Relaxed structures from a DFT study of an adlayer of NH on Si-terminated PtSi(011) (axes b < a < c)

They can include metastable forms and reference structures, such as a clean host or a free molecule. Learned potentials proposed many of the starting structures, and made any amorphous part.

A slab (H17N17Pt48Si48), relaxed in rev-vdW-DF2 with the first 48 atoms held:
130
Lattice="13.2958 0 0 -5.9615 11.8844 0 0 0 25" pbc="T T F"
Si 6.135 1.099 6
Si 12.101 1.52 6
Si 1.321 4.07 6
Si 7.286 4.491 6
Si -3.494 7.041 6
Si 2.472 7.462 6
Si 4.988 10.012 6
Si -2.342 10.433 6
Pt 3.877 0.831 6.859
Pt 8.06 2.352 6.859
Pt -0.938 3.802 6.859
Pt 3.245 5.323 6.859
Pt 7.544 6.773 6.859
Pt -1.569 8.294 6.859
Pt 2.729 9.744 6.859
Pt 6.912 11.265 6.859
Pt 10.164 0.376 7.21
Pt 1.167 1.826 7.21
Pt 5.35 3.347 7.21
Pt 9.648 4.797 7.21
Pt 0.535 6.318 7.21
Pt 4.834 7.768 7.21
Pt -4.279 9.289 7.21
Pt 0.019 10.739 7.21
Si 7.906 0.108 8.069
Si 10.422 2.658 8.069
Si 3.091 3.079 8.069
Si 5.607 5.629 8.069
Si -1.723 6.051 8.069
Si 0.793 8.601 8.069
Si 6.758 9.022 8.069
Si -4.021 11.572 8.069
Si 4.608 0.151 9.099
Si 7.124 2.701 9.099
Si -0.206 3.122 9.099
Si 2.31 5.672 9.099
Si 8.275 6.093 9.099
Si -2.505 8.643 9.099
Si 3.461 9.065 9.099
Si 5.977 11.615 9.099
Pt 0.567 0.984 9.958
Pt 4.866 2.433 9.958
Pt 9.049 3.955 9.958
Pt 0.051 5.405 9.958
Pt 4.234 6.926 9.958
Pt 8.533 8.376 9.958
Pt -0.58 9.897 9.958
Pt 3.719 11.347 9.958
Pt -2.67 6.37 10.125
Pt 11.166 1.96 10.224
Pt 6.348 4.924 10.187
Pt 1.564 7.949 10.239
Pt -3.297 10.898 10.235
Pt 6.982 0.408 10.339
Pt 5.802 9.366 10.28
Pt 2.142 3.49 10.396
Si 2.826 1.274 11.149
Si 6.71 7.197 11.126
Si -0.754 7.577 11.052
Si 7.634 10.691 11.136
Si 8.89 1.755 11.155
Si -1.95 4.202 11.223
Si 4.236 4.577 11.237
Si 1.638 10.178 11.382
Si 5.444 1.502 12.133
Si 3.311 7.1 12.239
Si -1.681 9.809 12.188
Pt 9.422 5.207 12.3
Si 4.33 10.533 12.279
Si -0.466 1.333 12.385
Si 0.484 4.635 12.493
Pt -2.661 7.595 12.618
Pt -4.155 9.809 12.717
Pt 0.767 6.996 12.789
Pt 10.396 0.994 12.953
Pt 5.304 8.246 13.022
Pt 3.729 0.196 13.096
Pt 7.644 1.502 13.124
Pt 2.91 4.912 13.115
Pt 7.032 6.099 13.15
Pt 1.879 2.171 13.253
Pt 5.58 3.588 13.294
Pt 6.624 10.96 13.297
Pt -1.375 3.424 13.391
Pt 2.621 9.213 13.423
Pt 0.135 10.659 13.405
Si 8.097 3.787 13.558
Si 8.526 7.78 13.754
N 1.182 3.994 14.007
Si -1.254 6.649 14.17
N -3.66 11.036 14.377
Si 4.054 2.212 14.479
Si 1.014 0.34 14.585
Si 0.361 8.648 14.611
N -1.651 5.108 14.697
N 5.974 5.185 14.804
N 6.844 0.183 14.86
Si 4.868 6.504 14.914
N 3.274 10.496 14.939
H 1.011 4.214 14.994
N 3.299 5.86 14.966
Si 8.514 0.103 15.09
N 8.974 3.714 15.078
H 4.314 10.497 15.125
Si 9.95 2.272 15.211
H 9.574 4.552 15.179
H 2.585 6.597 15.157
H -3.346 10.48 15.181
N 11.592 2.565 15.314
Si 6.341 8.778 15.269
H 6.151 0.752 15.388
N -1.027 7.905 15.351
N 7.995 8.178 15.38
N 1.819 8.33 15.404
N 6.038 10.418 15.365
H 12.268 1.798 15.59
H -1.414 4.752 15.63
H 6.481 4.835 15.621
H 2.285 9.071 15.948
N 0.382 0.738 16.049
N 4.544 1.9 15.996
H 6.549 11.08 15.985
H 8.074 7.425 16.074
N 5.355 7.64 16.157
N 9.219 1.126 16.273
H -1.17 7.85 16.36
H 4.606 8.019 16.741
H 0.952 1.172 16.778
H 3.981 1.64 16.804
H 8.623 1.496 17.018

A slab (H17N17Pt48Si48), relaxed in rev-vdW-DF2 with the first 48 atoms held:
130
Lattice="13.2958 0 0 -5.9615 11.8844 0 0 0 25" pbc="T T F"
Si 6.135 1.099 6
Si 12.101 1.52 6
Si 1.321 4.07 6
Si 7.286 4.491 6
Si -3.494 7.041 6
Si 2.472 7.462 6
Si 4.988 10.012 6
Si -2.342 10.433 6
Pt 3.877 0.831 6.859
Pt 8.06 2.352 6.859
Pt -0.938 3.802 6.859
Pt 3.245 5.323 6.859
Pt 7.544 6.773 6.859
Pt -1.569 8.294 6.859
Pt 2.729 9.744 6.859
Pt 6.912 11.265 6.859
Pt 10.164 0.376 7.21
Pt 1.167 1.826 7.21
Pt 5.35 3.347 7.21
Pt 9.648 4.797 7.21
Pt 0.535 6.318 7.21
Pt 4.834 7.768 7.21
Pt -4.279 9.289 7.21
Pt 0.019 10.739 7.21
Si 7.906 0.108 8.069
Si 10.422 2.658 8.069
Si 3.091 3.079 8.069
Si 5.607 5.629 8.069
Si -1.723 6.051 8.069
Si 0.793 8.601 8.069
Si 6.758 9.022 8.069
Si -4.021 11.572 8.069
Si 4.608 0.151 9.099
Si 7.124 2.701 9.099
Si -0.206 3.122 9.099
Si 2.31 5.672 9.099
Si 8.275 6.093 9.099
Si -2.505 8.643 9.099
Si 3.461 9.065 9.099
Si 5.977 11.615 9.099
Pt 0.567 0.984 9.958
Pt 4.866 2.433 9.958
Pt 9.049 3.955 9.958
Pt 0.051 5.405 9.958
Pt 4.234 6.926 9.958
Pt 8.533 8.376 9.958
Pt -0.58 9.897 9.958
Pt 3.719 11.347 9.958
Pt -2.667 6.375 10.128
Pt 11.165 1.959 10.221
Pt 6.354 4.923 10.184
Pt 1.557 7.943 10.248
Pt -3.293 10.898 10.237
Pt 6.982 0.409 10.342
Pt 5.799 9.365 10.29
Pt 2.143 3.494 10.391
Si 2.829 1.272 11.144
Si 6.7 7.201 11.113
Si -0.748 7.573 11.071
Si 7.641 10.685 11.135
Si 8.889 1.758 11.152
Si -1.946 4.202 11.218
Si 4.25 4.564 11.229
Si 1.632 10.18 11.394
Si 5.444 1.511 12.138
Si 3.255 7.102 12.217
Si -1.684 9.809 12.188
Pt 9.432 5.202 12.306
Si 4.312 10.527 12.288
Si -0.482 1.324 12.379
Si 0.473 4.675 12.471
Pt -2.658 7.59 12.634
Pt -4.148 9.811 12.724
Pt 0.765 7.033 12.835
Pt 10.398 1 12.944
Pt 5.25 8.206 13.022
Pt 3.728 0.207 13.111
Pt 7.65 1.517 13.122
Pt 2.9 4.888 13.075
Pt 7.04 6.104 13.129
Pt 1.833 2.143 13.215
Pt 5.598 3.591 13.309
Pt 6.616 10.939 13.289
Pt -1.378 3.432 13.39
Pt 0.115 10.672 13.415
Pt 2.592 9.222 13.457
Si 8.104 3.798 13.576
Si 8.52 7.79 13.758
N 1.159 3.98 13.968
Si -1.249 6.663 14.201
N -3.648 11.04 14.391
Si 4.025 2.24 14.463
Si 1.003 0.321 14.575
N -1.638 5.113 14.708
Si 0.347 8.679 14.668
N 6.01 5.201 14.81
Si 4.862 6.509 14.849
N 6.84 0.194 14.875
H 0.951 4.204 14.947
N 3.29 5.823 14.909
N 3.292 10.544 14.905
Si 8.516 0.135 15.084
N 8.986 3.732 15.092
H 4.33 10.522 15.112
Si 9.965 2.291 15.213
H 9.588 4.569 15.184
H -3.337 10.48 15.193
N 11.608 2.574 15.316
Si 6.32 8.768 15.282
H 6.174 0.781 15.397
N -1.037 7.914 15.39
N 7.967 8.161 15.387
N 6.024 10.408 15.362
N 1.809 8.447 15.466
H 12.281 1.801 15.588
H -1.415 4.746 15.64
H 6.537 4.891 15.631
H 3.278 5.071 15.617
N 0.366 0.727 16.036
H 2.247 9.219 15.989
H 6.54 11.073 15.973
N 4.313 2.188 16.062
H 8.044 7.397 16.068
N 5.304 7.633 16.134
N 9.23 1.143 16.272
H -1.196 7.859 16.396
H 4.491 8.04 16.61
H 3.753 1.672 16.742
H 0.941 1.135 16.775
H 8.648 1.51 17.029

A slab (H17N17Pt48Si48), relaxed in rev-vdW-DF2 with the first 48 atoms held:
130
Lattice="13.2958 0 0 -5.9615 11.8844 0 0 0 25" pbc="T T F"
Si 6.135 1.099 6
Si 12.101 1.52 6
Si 1.321 4.07 6
Si 7.286 4.491 6
Si -3.494 7.041 6
Si 2.472 7.462 6
Si 4.988 10.012 6
Si -2.342 10.433 6
Pt 3.877 0.831 6.859
Pt 8.06 2.352 6.859
Pt -0.938 3.802 6.859
Pt 3.245 5.323 6.859
Pt 7.544 6.773 6.859
Pt -1.569 8.294 6.859
Pt 2.729 9.744 6.859
Pt 6.912 11.265 6.859
Pt 10.164 0.376 7.21
Pt 1.167 1.826 7.21
Pt 5.35 3.347 7.21
Pt 9.648 4.797 7.21
Pt 0.535 6.318 7.21
Pt 4.834 7.768 7.21
Pt -4.279 9.289 7.21
Pt 0.019 10.739 7.21
Si 7.906 0.108 8.069
Si 10.422 2.658 8.069
Si 3.091 3.079 8.069
Si 5.607 5.629 8.069
Si -1.723 6.051 8.069
Si 0.793 8.601 8.069
Si 6.758 9.022 8.069
Si -4.021 11.572 8.069
Si 4.608 0.151 9.099
Si 7.124 2.701 9.099
Si -0.206 3.122 9.099
Si 2.31 5.672 9.099
Si 8.275 6.093 9.099
Si -2.505 8.643 9.099
Si 3.461 9.065 9.099
Si 5.977 11.615 9.099
Pt 0.567 0.984 9.958
Pt 4.866 2.433 9.958
Pt 9.049 3.955 9.958
Pt 0.051 5.405 9.958
Pt 4.234 6.926 9.958
Pt 8.533 8.376 9.958
Pt -0.58 9.897 9.958
Pt 3.719 11.347 9.958
Pt 6.969 0.449 10.288
Pt 11.178 1.966 10.251
Pt 2.146 3.439 10.302
Pt 6.329 4.947 10.306
Pt 5.817 9.387 10.327
Pt -3.268 10.886 10.326
Pt -2.695 6.416 10.353
Pt 1.529 7.914 10.453
Si -1.978 4.276 11.101
Si 2.878 1.295 11.175
Si 8.905 1.691 11.172
Si 4.102 4.632 11.18
Si 6.512 7.247 11.199
Si 7.803 10.553 11.213
Si -0.705 7.587 11.262
Si 1.633 10.225 11.333
Si 7.907 4.164 12.138
Si -0.414 1.138 12.229
Si 5.509 1.648 12.227
Si 0.701 4.623 12.23
Si 3.236 7.14 12.245
Si 9.145 7.513 12.228
Si 4.389 10.576 12.245
Si -1.52 10.088 12.262
Pt 10.469 1.009 12.959
Pt 1.487 2.297 13.033
Pt 9.8 5.212 13.001
Pt -1.193 3.387 13.055
Pt 5.577 3.84 13.101
Pt 5.136 8.211 13.125
Pt -3.983 9.694 13.102
Pt 3.69 0.51 13.223
Pt 7.757 2.072 13.188
Pt 3.088 4.993 13.247
Pt 0.9 6.758 13.222
Pt 0.355 11.211 13.228
Pt 7.277 6.469 13.251
Pt -1.696 7.953 13.318
Pt 2.639 9.454 13.348
Pt 6.731 10.911 13.255
N 9.142 3.721 14.446
Si 0.959 0.559 14.649
N 2.778 3.312 14.609
N -2.25 6.27 14.579
N -3.628 11.37 14.565
N 7.452 0.522 14.678
Si 4.328 2.5 14.657
N 5.963 5.474 14.68
Si 4.536 6.47 14.688
Si 7.976 8.436 14.663
N 1.236 8.474 14.653
N 6.462 9.298 14.652
Si -0.219 9.406 14.673
Si 9.157 0.186 14.874
Si 10.435 2.637 14.933
Si -1.082 5.048 14.854
N 0.431 5.781 15.047
N 3.531 10.39 15.079
H 8.578 4.163 15.185
H -2.971 6.599 15.265
H -3.092 10.945 15.348
H 6.8 0.938 15.384
H 1.259 5.295 15.399
H 5.835 9.475 15.445
H 2.22 3.369 15.469
H 6.313 5.035 15.536
H 1.704 8.005 15.451
N -1.571 3.588 15.715
N -1.351 9.769 15.811
N 5.216 1.99 15.939
N 3.551 6.936 15.923
N 8.774 7.642 15.869
H 3.084 9.922 15.88
N 0.254 1.262 15.963
N 9.879 1.362 15.954
H -0.799 2.916 15.991
H -1.452 9.158 16.628
H 4.755 1.677 16.798
H 3.671 6.494 16.841
H 8.304 7.501 16.769
H 0.295 0.769 16.861
H 9.908 1.352 16.974

A slab (H18N18Pt48Si48), relaxed in rev-vdW-DF2 with the first 48 atoms held:
132
Lattice="13.2958 0 0 -5.9615 11.8844 0 0 0 25" pbc="T T F"
Si 6.135 1.099 6
Si 12.101 1.52 6
Si 1.321 4.07 6
Si 7.286 4.491 6
Si -3.494 7.041 6
Si 2.472 7.462 6
Si 4.988 10.012 6
Si -2.342 10.433 6
Pt 3.877 0.831 6.859
Pt 8.06 2.352 6.859
Pt -0.938 3.802 6.859
Pt 3.245 5.323 6.859
Pt 7.544 6.773 6.859
Pt -1.569 8.294 6.859
Pt 2.729 9.744 6.859
Pt 6.912 11.265 6.859
Pt 10.164 0.376 7.21
Pt 1.167 1.826 7.21
Pt 5.35 3.347 7.21
Pt 9.648 4.797 7.21
Pt 0.535 6.318 7.21
Pt 4.834 7.768 7.21
Pt -4.279 9.289 7.21
Pt 0.019 10.739 7.21
Si 7.906 0.108 8.069
Si 10.422 2.658 8.069
Si 3.091 3.079 8.069
Si 5.607 5.629 8.069
Si -1.723 6.051 8.069
Si 0.793 8.601 8.069
Si 6.758 9.022 8.069
Si -4.021 11.572 8.069
Si 4.608 0.151 9.099
Si 7.124 2.701 9.099
Si -0.206 3.122 9.099
Si 2.31 5.672 9.099
Si 8.275 6.093 9.099
Si -2.505 8.643 9.099
Si 3.461 9.065 9.099
Si 5.977 11.615 9.099
Pt 0.567 0.984 9.958
Pt 4.866 2.433 9.958
Pt 9.049 3.955 9.958
Pt 0.051 5.405 9.958
Pt 4.234 6.926 9.958
Pt 8.533 8.376 9.958
Pt -0.58 9.897 9.958
Pt 3.719 11.347 9.958
Pt 1.534 7.892 10.137
Pt 6.339 4.937 10.192
Pt -2.705 6.459 10.205
Pt 7.017 0.413 10.327
Pt 11.156 1.971 10.285
Pt 5.852 9.395 10.334
Pt -3.259 10.899 10.255
Pt 2.139 3.479 10.494
Si -1.949 4.298 10.994
Si 6.585 7.181 11.12
Si -0.734 7.595 11.106
Si 1.829 10.096 11.201
Si 7.846 10.55 11.178
Si 2.869 1.303 11.288
Si 8.869 1.802 11.254
Si 4.13 4.598 11.38
Si 5.541 1.412 12.08
Si -0.427 1.045 12.189
Si -1.614 9.949 12.229
Si 4.326 10.451 12.195
Si 9.05 7.629 12.32
Si 3.379 6.858 12.406
Si 0.911 4.682 12.462
Pt 5.937 3.594 12.745
Pt 9.906 5.322 12.698
Pt 0.994 7.061 12.72
Pt 0.356 11.14 12.827
Pt 10.529 0.825 12.859
Pt -1.13 3.446 12.945
Pt 5.197 8.282 12.909
Pt 1.381 2.234 13.045
Pt -3.876 9.884 12.988
Pt 7.227 6.377 13.236
Pt -1.757 7.796 13.208
Pt 2.563 9.319 13.336
Pt 6.669 10.762 13.255
Pt 3.738 0.509 13.351
Pt 7.949 1.733 13.514
Si 8.118 4.193 13.732
N 2.024 4.282 13.798
Pt 3.927 5.013 13.982
N -2.347 6.013 14.453
N 1.196 8.047 14.54
Si 5.019 2.272 14.597
H 1.499 4.534 14.683
N 5.822 5.782 14.717
N -0.176 10.476 14.672
N -3.439 11.234 14.745
Si 9.302 0.108 14.758
N 0.686 1.53 14.924
Si -5.113 11.694 14.926
Si -1.262 4.739 14.985
Si 4.943 7.272 15.034
Si -0.339 8.801 15.017
N 3.195 10.353 15.108
N 6.466 1.534 15.151
H -2.954 6.419 15.175
H 1.777 7.438 15.165
Si 9.543 2.684 15.342
Si 6.357 9.782 15.34
H -2.953 10.619 15.41
H -0.069 11.223 15.367
N 11.156 3.273 15.51
N 4.231 3.442 15.539
N 8.444 4.011 15.481
H 6.083 5.121 15.46
N 3.419 6.558 15.457
H 1.278 1.996 15.626
H 11.85 2.527 15.685
N 0.087 5.151 15.842
H 3.296 3.243 15.906
H 2.622 10.088 15.918
H 8.72 4.832 16.031
N 9.48 1.153 16.143
H 6.824 1.826 16.067
N 5.737 8.404 16.128
N 7.414 10.777 16.254
H 3.369 6.086 16.37
N -1.236 8.475 16.367
H 0.264 4.552 16.657
H -1.079 7.531 16.744
H 9.997 0.93 16.996
H 5.818 8.251 17.135
H 7.782 10.669 17.201

A slab (H18N18Pt48Si48), relaxed in rev-vdW-DF2 with the first 48 atoms held:
132
Lattice="13.2958 0 0 -5.9615 11.8844 0 0 0 25" pbc="T T F"
Si 6.135 1.099 6
Si 12.101 1.52 6
Si 1.321 4.07 6
Si 7.286 4.491 6
Si -3.494 7.041 6
Si 2.472 7.462 6
Si 4.988 10.012 6
Si -2.342 10.433 6
Pt 3.877 0.831 6.859
Pt 8.06 2.352 6.859
Pt -0.938 3.802 6.859
Pt 3.245 5.323 6.859
Pt 7.544 6.773 6.859
Pt -1.569 8.294 6.859
Pt 2.729 9.744 6.859
Pt 6.912 11.265 6.859
Pt 10.164 0.376 7.21
Pt 1.167 1.826 7.21
Pt 5.35 3.347 7.21
Pt 9.648 4.797 7.21
Pt 0.535 6.318 7.21
Pt 4.834 7.768 7.21
Pt -4.279 9.289 7.21
Pt 0.019 10.739 7.21
Si 7.906 0.108 8.069
Si 10.422 2.658 8.069
Si 3.091 3.079 8.069
Si 5.607 5.629 8.069
Si -1.723 6.051 8.069
Si 0.793 8.601 8.069
Si 6.758 9.022 8.069
Si -4.021 11.572 8.069
Si 4.608 0.151 9.099
Si 7.124 2.701 9.099
Si -0.206 3.122 9.099
Si 2.31 5.672 9.099
Si 8.275 6.093 9.099
Si -2.505 8.643 9.099
Si 3.461 9.065 9.099
Si 5.977 11.615 9.099
Pt 0.567 0.984 9.958
Pt 4.866 2.433 9.958
Pt 9.049 3.955 9.958
Pt 0.051 5.405 9.958
Pt 4.234 6.926 9.958
Pt 8.533 8.376 9.958
Pt -0.58 9.897 9.958
Pt 3.719 11.347 9.958
Pt 11.189 1.952 10.232
Pt 6.345 4.938 10.171
Pt -2.695 6.456 10.218
Pt 1.521 7.914 10.208
Pt 5.856 9.4 10.284
Pt 7.029 0.377 10.352
Pt -3.286 10.871 10.408
Pt 2.131 3.509 10.51
Si -1.934 4.279 10.926
Si 8.932 1.774 11.143
Si 6.578 7.181 11.089
Si 2.838 1.328 11.249
Si -0.699 7.557 11.259
Si 1.792 10.124 11.27
Si 7.816 10.493 11.332
Si 4.103 4.663 11.37
Si 5.569 1.394 12.008
Si 4.417 10.473 12.105
Si -0.325 1.028 12.227
Si 9.063 7.459 12.239
Si -1.6 9.99 12.275
Si 0.853 4.788 12.433
Si 3.428 6.903 12.508
Pt 6.004 3.578 12.615
Pt 9.915 5.2 12.661
Pt 10.63 0.866 12.82
Pt -1.097 3.411 12.865
Pt 1.101 7.19 12.898
Pt 5.279 8.301 12.857
Pt 0.403 11.168 13.01
Pt 1.429 2.259 13.08
Pt 3.797 0.522 13.231
Pt 7.222 6.218 13.152
Pt -3.998 9.55 13.239
Pt 8.005 1.724 13.276
Pt -1.657 7.885 13.398
Pt 2.712 9.565 13.408
Pt 6.667 10.79 13.472
Si 8.142 4.071 13.741
N 1.955 4.333 13.754
Pt 3.883 4.938 13.87
N -2.431 5.784 14.433
Si 5.126 2.293 14.458
N 5.722 5.658 14.594
N -3.293 11.287 14.613
H 1.453 4.548 14.659
N 1.616 8.203 14.738
Si 3.904 11.434 14.66
N 6.553 1.513 14.916
N 0.761 1.581 15.041
Si -1.379 4.496 15.001
Si 5.344 7.33 15.035
Si 7.764 9.255 15.046
N 0.085 10.498 14.952
Si -4.898 11.79 15.023
Si 9.529 2.279 15.133
H -3.073 6.211 15.111
Si 0.05 8.805 15.071
H 6.017 5.008 15.335
H 2.412 7.779 15.34
H -2.838 10.732 15.345
N 5.35 10.716 15.252
H -0.753 10.965 15.308
N 11.133 2.933 15.402
N 4.209 3.406 15.364
N 8.537 3.706 15.414
H 11.885 2.233 15.539
H 5.229 9.773 15.643
H 1.263 2.13 15.749
H 6.797 0.991 15.761
H 3.317 3.086 15.756
N 6.851 7.995 15.768
N -1.314 8.11 15.754
N 9.354 0.717 15.881
N -0.083 5.011 15.876
H 8.896 4.439 16.033
H -1.114 7.136 16.045
N 3.96 7.506 15.96
N -5.199 10.532 16.226
H 0.198 4.435 16.675
H 9.635 0.533 16.849
H 3.921 6.982 16.842
H 6.875 8.002 16.794
H 7.294 10.673 16.848

A slab (H18N18Pt48Si48), relaxed in rev-vdW-DF2 with the first 48 atoms held:
132
Lattice="13.2958 0 0 -5.9615 11.8844 0 0 0 25" pbc="T T F"
Si 6.135 1.099 6
Si 12.101 1.52 6
Si 1.321 4.07 6
Si 7.286 4.491 6
Si -3.494 7.041 6
Si 2.472 7.462 6
Si 4.988 10.012 6
Si -2.342 10.433 6
Pt 3.877 0.831 6.859
Pt 8.06 2.352 6.859
Pt -0.938 3.802 6.859
Pt 3.245 5.323 6.859
Pt 7.544 6.773 6.859
Pt -1.569 8.294 6.859
Pt 2.729 9.744 6.859
Pt 6.912 11.265 6.859
Pt 10.164 0.376 7.21
Pt 1.167 1.826 7.21
Pt 5.35 3.347 7.21
Pt 9.648 4.797 7.21
Pt 0.535 6.318 7.21
Pt 4.834 7.768 7.21
Pt -4.279 9.289 7.21
Pt 0.019 10.739 7.21
Si 7.906 0.108 8.069
Si 10.422 2.658 8.069
Si 3.091 3.079 8.069
Si 5.607 5.629 8.069
Si -1.723 6.051 8.069
Si 0.793 8.601 8.069
Si 6.758 9.022 8.069
Si -4.021 11.572 8.069
Si 4.608 0.151 9.099
Si 7.124 2.701 9.099
Si -0.206 3.122 9.099
Si 2.31 5.672 9.099
Si 8.275 6.093 9.099
Si -2.505 8.643 9.099
Si 3.461 9.065 9.099
Si 5.977 11.615 9.099
Pt 0.567 0.984 9.958
Pt 4.866 2.433 9.958
Pt 9.049 3.955 9.958
Pt 0.051 5.405 9.958
Pt 4.234 6.926 9.958
Pt 8.533 8.376 9.958
Pt -0.58 9.897 9.958
Pt 3.719 11.347 9.958
Pt 6.332 4.945 10.197
Pt -2.663 6.46 10.223
Pt 1.557 7.902 10.175
Pt 7.002 0.402 10.318
Pt 11.138 1.959 10.28
Pt 5.829 9.357 10.276
Pt 2.158 3.479 10.394
Pt -3.326 10.866 10.368
Si -1.931 4.267 10.948
Si 6.568 7.194 11.112
Si -0.705 7.673 11.122
Si 2.941 1.283 11.176
Si 7.724 10.616 11.225
Si 8.809 1.803 11.26
Si 4.085 4.649 11.346
Si 1.88 10.108 11.251
Si -0.529 1.167 12.141
Si 5.51 1.399 12.088
Si 9.108 7.548 12.194
Si 4.541 10.473 12.184
Si 0.808 4.486 12.277
Si 3.411 7.099 12.349
Si -1.737 10.01 12.271
Pt 9.843 5.152 12.628
Pt 5.878 3.595 12.691
Pt 0.998 6.972 12.727
Pt 0.32 11.136 12.838
Pt 10.416 0.856 12.851
Pt 1.405 2.195 12.915
Pt -1.222 3.406 12.968
Pt 5.475 8.385 13.04
Pt -4.03 9.794 13.029
Pt 7.315 6.311 13.177
Pt -1.929 7.696 13.153
Pt 3.631 0.581 13.331
Pt 6.702 11.067 13.288
Pt 2.755 9.234 13.379
Pt 7.827 1.707 13.543
N 1.766 5.036 13.639
Si 8.071 4.099 13.751
Pt 3.787 5.188 13.809
N -2.567 5.934 14.391
Si 0.658 9.145 14.395
Si 4.946 2.371 14.541
N 5.765 5.614 14.496
N -0.292 7.748 14.485
H 1.267 5.023 14.562
Si 9.203 0.136 14.755
N 8.691 9.075 14.928
Si -1.428 4.723 14.993
N 0.162 10.627 15.037
Si 1.349 1.32 15.088
H 9.998 6.208 15.055
Si 5.128 7.143 15.098
H -4.102 8.209 15.129
N 3.244 10.375 15.141
N 2.64 0.211 15.191
N 6.358 1.679 15.185
N 3.81 3.43 15.186
H 6.003 4.911 15.209
H -0.21 6.929 15.197
Si 7.012 9.039 15.203
N 6.374 10.592 15.301
H -0.828 10.651 15.325
Si 9.498 2.673 15.425
N 8.4 4.003 15.494
H 5.365 10.58 15.523
H -3.476 11.143 15.541
H 6.343 0.755 15.637
N 11.113 3.247 15.559
N 3.621 6.491 15.563
H 2.765 7.053 15.594
H 11.907 2.579 15.844
N -0.18 5.42 15.813
H 2.717 10.155 15.992
H 8.589 4.825 16.076
N 9.42 1.127 16.172
N 0.242 1.861 16.171
H 3.788 3.726 16.167
N 6.265 7.848 16.203
H 0.306 4.856 16.515
H 10.04 0.875 16.946
H 0.353 1.491 17.122
H 6.235 7.831 17.221

A slab (H19N19Pt48Si48), relaxed in rev-vdW-DF2 with the first 48 atoms held:
134
Lattice="13.2958 0 0 -5.9615 11.8844 0 0 0 25" pbc="T T F"
Si 6.135 1.099 6
Si 12.101 1.52 6
Si 1.321 4.07 6
Si 7.286 4.491 6
Si -3.494 7.041 6
Si 2.472 7.462 6
Si 4.988 10.012 6
Si -2.342 10.433 6
Pt 3.877 0.831 6.859
Pt 8.06 2.352 6.859
Pt -0.938 3.802 6.859
Pt 3.245 5.323 6.859
Pt 7.544 6.773 6.859
Pt -1.569 8.294 6.859
Pt 2.729 9.744 6.859
Pt 6.912 11.265 6.859
Pt 10.164 0.376 7.21
Pt 1.167 1.826 7.21
Pt 5.35 3.347 7.21
Pt 9.648 4.797 7.21
Pt 0.535 6.318 7.21
Pt 4.834 7.768 7.21
Pt -4.279 9.289 7.21
Pt 0.019 10.739 7.21
Si 7.906 0.108 8.069
Si 10.422 2.658 8.069
Si 3.091 3.079 8.069
Si 5.607 5.629 8.069
Si -1.723 6.051 8.069
Si 0.793 8.601 8.069
Si 6.758 9.022 8.069
Si -4.021 11.572 8.069
Si 4.608 0.151 9.099
Si 7.124 2.701 9.099
Si -0.206 3.122 9.099
Si 2.31 5.672 9.099
Si 8.275 6.093 9.099
Si -2.505 8.643 9.099
Si 3.461 9.065 9.099
Si 5.977 11.615 9.099
Pt 0.567 0.984 9.958
Pt 4.866 2.433 9.958
Pt 9.049 3.955 9.958
Pt 0.051 5.405 9.958
Pt 4.234 6.926 9.958
Pt 8.533 8.376 9.958
Pt -0.58 9.897 9.958
Pt 3.719 11.347 9.958
Pt 1.544 7.911 10.147
Pt 6.34 4.947 10.181
Pt -2.721 6.438 10.177
Pt -3.268 10.89 10.237
Pt 11.169 1.927 10.324
Pt 5.833 9.41 10.314
Pt 7.011 0.385 10.358
Pt 2.123 3.465 10.481
Si -1.933 4.275 10.975
Si 6.55 7.208 11.104
Si -0.753 7.584 11.072
Si 8.927 1.766 11.209
Si 1.809 10.113 11.215
Si 7.816 10.564 11.19
Si 2.861 1.294 11.251
Si 4.079 4.641 11.34
Si 5.532 1.397 12.054
Si -0.464 0.965 12.244
Si -1.576 9.913 12.223
Si 9.016 7.591 12.306
Si 4.316 10.498 12.271
Si 3.365 6.859 12.422
Si 0.901 4.577 12.471
Pt 9.858 5.267 12.628
Pt 5.822 3.609 12.687
Pt 0.946 6.962 12.673
Pt -1.153 3.366 12.919
Pt 5.172 8.303 12.914
Pt -3.864 9.836 12.921
Pt 0.33 11.107 12.941
Pt 1.387 2.155 13.041
Pt 10.499 0.8 13.142
Pt 7.177 6.384 13.204
Pt -1.785 7.727 13.171
Pt 3.745 0.491 13.288
Pt 7.891 1.797 13.292
Pt 2.526 9.293 13.303
Pt 6.704 10.678 13.317
Si 8.028 4.179 13.636
N 2.006 4.263 13.826
Pt 3.904 5.031 14.018
N -2.415 5.904 14.385
N 1.185 7.921 14.489
Si 5 2.28 14.552
H 1.467 4.482 14.703
N 5.793 5.792 14.704
N -3.258 11.108 14.686
N -0.089 10.325 14.801
N 0.817 1.339 14.901
N 6.458 1.489 14.943
Si -4.931 11.498 14.934
Si -1.368 4.613 14.964
Si -0.34 8.636 14.997
H -3.026 6.33 15.093
Si 4.981 7.319 15.059
H 1.85 7.379 15.105
N 2.793 10.342 15.066
Si 9.392 2.51 15.171
N 8.395 3.93 15.34
H -2.787 10.414 15.282
H -0.7 10.96 15.319
Si 3.826 11.678 15.294
N 11.04 3.107 15.353
H 6.083 5.14 15.445
H 1.821 10.494 15.389
N 4.237 3.421 15.541
N 3.438 6.591 15.465
H 1.401 1.811 15.608
H 11.719 2.384 15.633
Si 6.297 9.964 15.636
H 6.85 1.368 15.882
H 8.735 4.718 15.9
N -0.083 5.046 15.895
H 3.322 3.225 15.955
N 9.173 1.159 16.207
N -1.398 8.263 16.215
N 5.788 8.383 16.155
N 5.175 11.159 16.235
N 7.798 10.573 16.298
H 3.387 6.141 16.39
H -1.257 7.322 16.61
H 11.658 0.038 16.675
H 0.159 4.399 16.652
H -4.84 10.041 16.87
H 9.357 1.203 17.211
H 5.552 8.315 17.151
